Relaxed structures from a DFT study of N2 on Se's site in free-standing monolayer 2H-MoSe2

They can include metastable forms and reference structures, such as a clean host or a free molecule. Learned potentials proposed many of the starting structures, and made any amorphous part.

A slab (Mo36N2Se71, net moment 2 μB), relaxed in rev-vdW-DF2:
109
Lattice="19.8217 0 0 -9.9108 17.1661 0 0 0 19" pbc="T T F"
Se 0.001 1.907 7.412
Se 3.308 1.912 7.507
Se 6.607 1.91 7.549
Se 13.215 1.91 7.547
Se 16.514 1.912 7.506
Se -1.657 4.77 7.506
Se 1.658 4.77 7.507
Se 4.956 4.769 7.543
Se 14.866 4.769 7.541
Se -3.305 7.628 7.547
Se 0 7.632 7.537
Se 3.306 7.628 7.548
Se -6.609 13.351 7.549
Se 6.61 13.35 7.548
Se 9.911 13.35 7.542
Se -8.26 16.207 7.507
Se -4.953 16.211 7.538
Se 4.953 16.211 7.536
Se 8.261 16.206 7.506
Se 9.911 1.909 7.557
Se 8.26 4.769 7.557
Se 11.562 4.769 7.556
Se 6.608 7.629 7.557
Se 9.911 7.629 7.56
Se 13.214 7.63 7.556
Se -4.957 10.49 7.557
Se -1.653 10.491 7.553
Se 1.653 10.491 7.553
Se 4.957 10.489 7.557
Se 8.26 10.489 7.557
Se 11.563 10.49 7.557
Se -3.304 13.351 7.553
Se 0 13.351 7.555
Se 3.304 13.35 7.553
Se -1.651 16.213 7.553
Se 1.651 16.213 7.553
Mo 0 0.048 9.139
Mo -1.61 2.837 9.138
Mo 1.61 2.837 9.139
Mo 3.287 0.01 9.188
Mo 6.6 0.002 9.219
Mo 9.911 0.001 9.227
Mo 13.222 0.002 9.218
Mo 16.535 0.01 9.187
Mo 4.938 2.86 9.209
Mo 8.254 2.861 9.227
Mo 11.568 2.861 9.227
Mo 14.884 2.859 9.207
Mo -3.293 5.707 9.207
Mo 0 5.702 9.187
Mo 3.294 5.707 9.209
Mo 6.603 5.719 9.226
Mo 9.911 5.721 9.231
Mo 13.219 5.719 9.225
Mo -4.953 8.579 9.227
Mo -1.65 8.576 9.218
Mo 1.651 8.576 9.218
Mo 4.953 8.579 9.227
Mo 8.259 8.583 9.232
Mo 11.563 8.583 9.231
Mo -6.609 11.448 9.227
Mo -3.304 11.444 9.227
Mo 0 11.442 9.225
Mo 3.305 11.444 9.227
Mo 6.61 11.448 9.227
Mo 9.911 11.45 9.226
Mo -8.266 14.321 9.209
Mo -4.961 14.31 9.219
Mo -1.653 14.306 9.226
Mo 1.654 14.306 9.225
Mo 4.961 14.31 9.218
Mo 8.267 14.321 9.208
N -0.001 1.908 10.379
Se 3.243 1.912 10.856
Se 6.587 1.909 10.89
Se 9.911 1.908 10.899
Se 13.236 1.909 10.889
Se 16.579 1.912 10.855
Se -1.626 4.714 10.855
Se 1.625 4.714 10.856
Se 4.94 4.759 10.889
Se 8.254 4.766 10.901
Se 11.569 4.766 10.9
Se 14.883 4.759 10.887
Se -3.294 7.611 10.889
Se 0 7.6 10.879
Se 3.295 7.611 10.89
Se 6.603 7.626 10.901
Se 9.911 7.629 10.904
Se 13.219 7.625 10.9
Se -4.956 10.49 10.899
Se -1.651 10.482 10.895
Se 1.651 10.482 10.895
Se 4.956 10.49 10.899
Se 8.26 10.496 10.901
Se 11.562 10.496 10.901
Se -6.619 13.368 10.89
Se -3.31 13.356 10.896
Se 0 13.351 10.897
Se 3.311 13.356 10.895
Se 6.619 13.369 10.89
Se 9.911 13.37 10.889
Se -4.98 16.227 10.88
Se -1.659 16.216 10.896
Se 1.66 16.216 10.895
Se 4.981 16.227 10.878
Se -8.293 16.262 10.856
Se 8.293 16.263 10.855
N -0.001 1.907 11.588

A slab (Mo36N2Se71, charge -1, net moment 1 μB), relaxed in rev-vdW-DF2:
109
Lattice="19.8217 0 0 -9.9108 17.1661 0 0 0 19" pbc="T T F"
Se 0.001 1.902 7.384
Se 3.324 1.902 7.457
Se 6.609 1.907 7.521
Se 9.911 1.906 7.532
Se 13.212 1.907 7.52
Se 16.498 1.902 7.457
Se -1.656 4.776 7.471
Se 1.656 4.772 7.475
Se 4.954 4.766 7.511
Se 8.26 4.767 7.529
Se 11.562 4.768 7.529
Se 14.867 4.766 7.509
Se -3.302 7.632 7.518
Se 0 7.63 7.511
Se 3.302 7.631 7.518
Se 6.606 7.63 7.53
Se 9.911 7.631 7.534
Se 13.215 7.631 7.53
Se -4.954 10.492 7.532
Se -1.651 10.491 7.528
Se 1.651 10.491 7.529
Se 4.955 10.492 7.533
Se 8.258 10.495 7.531
Se 11.563 10.495 7.531
Se -3.3 13.349 7.528
Se 3.301 13.349 7.529
Se -6.605 13.354 7.521
Se 0 13.35 7.532
Se 6.605 13.354 7.521
Se 9.911 13.362 7.52
Se -8.255 16.209 7.476
Se -4.949 16.208 7.51
Se -1.649 16.21 7.527
Se 1.65 16.21 7.527
Se 4.95 16.208 7.51
Se 8.258 16.21 7.479
Mo 0.007 0.051 9.116
Mo 1.641 2.811 9.086
Mo 18.181 2.82 9.081
Mo 3.296 0.017 9.155
Mo 6.605 -0.001 9.191
Mo 13.218 -0.001 9.191
Mo 16.526 0.019 9.156
Mo 4.934 2.852 9.177
Mo 8.254 2.86 9.199
Mo 11.567 2.86 9.199
Mo 14.887 2.854 9.176
Mo -3.294 5.71 9.172
Mo -0.002 5.702 9.157
Mo 3.294 5.711 9.172
Mo 6.602 5.718 9.195
Mo 9.911 5.721 9.203
Mo 13.219 5.718 9.194
Mo -4.95 8.58 9.199
Mo -1.649 8.578 9.192
Mo 1.649 8.578 9.192
Mo 4.95 8.58 9.199
Mo 8.257 8.586 9.203
Mo 11.564 8.586 9.203
Mo -3.301 11.444 9.202
Mo 0 11.442 9.202
Mo 3.302 11.444 9.203
Mo -6.608 11.452 9.201
Mo 6.607 11.452 9.201
Mo 9.911 11.454 9.198
Mo -8.256 14.328 9.18
Mo -4.955 14.308 9.192
Mo -1.652 14.305 9.202
Mo 1.652 14.305 9.202
Mo 4.956 14.308 9.193
Mo 8.256 14.327 9.18
Mo 0 17.164 9.202
N -0.006 1.932 10.429
Se 3.238 1.908 10.834
Se 16.586 1.912 10.831
Se -1.632 4.693 10.81
Se 1.631 4.692 10.809
Se -4.98 16.229 10.849
Se 4.981 16.23 10.85
Se -8.286 16.27 10.83
Se 8.291 16.27 10.826
Se 6.583 1.908 10.86
Se 9.911 1.908 10.871
Se 13.239 1.908 10.86
Se 4.934 4.757 10.853
Se 8.252 4.766 10.871
Se 11.57 4.766 10.871
Se 14.887 4.757 10.853
Se -3.292 7.607 10.86
Se 0 7.593 10.85
Se 3.292 7.607 10.862
Se 6.601 7.624 10.87
Se 9.911 7.63 10.874
Se 13.221 7.624 10.87
Se -4.955 10.49 10.871
Se -1.65 10.48 10.872
Se 1.65 10.48 10.872
Se 4.955 10.49 10.872
Se 8.26 10.5 10.872
Se 11.562 10.5 10.872
Se -6.615 13.372 10.865
Se -3.308 13.355 10.872
Se 0 13.35 10.874
Se 3.308 13.356 10.872
Se 6.616 13.372 10.866
Se 9.911 13.382 10.855
Se -1.658 16.215 10.871
Se 1.659 16.216 10.871
N -0.001 1.87 11.616

A slab (Mo36N2Se71, charge -2), relaxed in rev-vdW-DF2:
109
Lattice="19.8217 0 0 -9.9108 17.1661 0 0 0 19" pbc="T T F"
Se -0.009 1.903 7.116
Se -1.661 4.824 7.147
Se 13.208 1.908 7.223
Se 16.508 1.92 7.158
Se 11.551 4.765 7.246
Se 14.859 4.773 7.215
Se -3.306 7.645 7.224
Se 0.014 7.627 7.231
Se 13.209 7.63 7.239
Se -4.953 10.492 7.236
Se -1.645 10.496 7.234
Se 1.655 10.492 7.247
Se 8.25 10.482 7.247
Se 11.561 10.486 7.239
Se -6.595 13.343 7.225
Se 6.605 13.346 7.223
Se 9.911 13.343 7.216
Se -3.296 13.355 7.235
Se 0.005 13.354 7.24
Se 3.304 13.351 7.237
Se -8.215 16.177 7.15
Se -4.951 16.225 7.233
Se -1.649 16.214 7.248
Se 1.652 16.213 7.237
Se 4.96 16.214 7.211
Se 8.266 16.197 7.159
Se 6.586 1.902 7.255
Se 9.902 1.906 7.252
Se 3.219 1.952 7.328
Se 1.648 4.672 7.328
Se 4.934 4.755 7.279
Se 8.239 4.76 7.27
Se 3.289 7.613 7.254
Se 6.59 7.616 7.27
Se 9.898 7.622 7.256
Se 4.95 10.483 7.252
Mo -1.623 2.922 8.748
Mo -9.843 17.162 8.749
Mo 16.548 0.016 8.844
Mo 13.226 0.002 8.895
Mo 8.251 2.844 8.933
Mo 4.973 2.861 8.949
Mo 11.569 2.854 8.913
Mo 14.879 2.858 8.872
Mo -3.299 5.723 8.876
Mo -0.05 5.721 8.891
Mo 3.312 5.737 8.948
Mo 6.591 5.713 8.946
Mo 9.906 5.715 8.927
Mo 13.215 5.72 8.903
Mo -4.954 8.584 8.905
Mo -1.647 8.588 8.9
Mo 1.647 8.587 8.92
Mo 4.937 8.584 8.933
Mo 8.251 8.582 8.927
Mo 11.56 8.582 8.915
Mo -6.605 11.445 8.906
Mo -3.299 11.447 8.906
Mo 0.001 11.449 8.912
Mo 9.909 11.446 8.904
Mo 3.303 11.452 8.918
Mo 6.605 11.453 8.913
Mo -8.256 14.309 8.877
Mo -4.95 14.306 8.901
Mo -1.647 14.303 8.913
Mo 1.657 14.308 8.91
Mo 4.963 14.314 8.895
Mo 8.263 14.318 8.872
Mo -6.633 17.124 8.893
Mo -3.302 17.16 8.922
Mo 0.007 17.162 8.918
Mo 1.368 2.695 9.078
Se 16.632 1.934 10.49
Se -1.65 4.715 10.547
Se -8.305 16.242 10.548
Se 5.003 16.24 10.544
Se 8.34 16.298 10.491
Se 3.272 1.877 10.592
Se 6.608 1.885 10.615
Se 9.923 1.9 10.591
Se 13.252 1.905 10.567
Se 1.609 4.755 10.59
Se 4.933 4.756 10.624
Se 8.256 4.758 10.603
Se 11.574 4.761 10.585
Se 14.885 4.755 10.552
Se -3.296 7.616 10.565
Se -0.014 7.613 10.575
Se 3.284 7.64 10.614
Se 6.596 7.632 10.603
Se 9.91 7.629 10.592
Se 13.221 7.624 10.578
Se -4.953 10.492 10.576
Se -1.652 10.487 10.577
Se 1.648 10.498 10.589
Se 4.955 10.504 10.591
Se 8.258 10.503 10.585
Se 11.562 10.498 10.579
Se -6.616 13.365 10.566
Se -3.306 13.353 10.578
Se 0.006 13.355 10.583
Se 3.318 13.368 10.58
Se 6.624 13.385 10.567
Se 9.908 13.374 10.553
Se -4.977 16.208 10.577
Se -1.646 16.205 10.59
Se 1.674 16.216 10.58
N 0.375 2.122 10.813
N 0.054 1.935 11.884
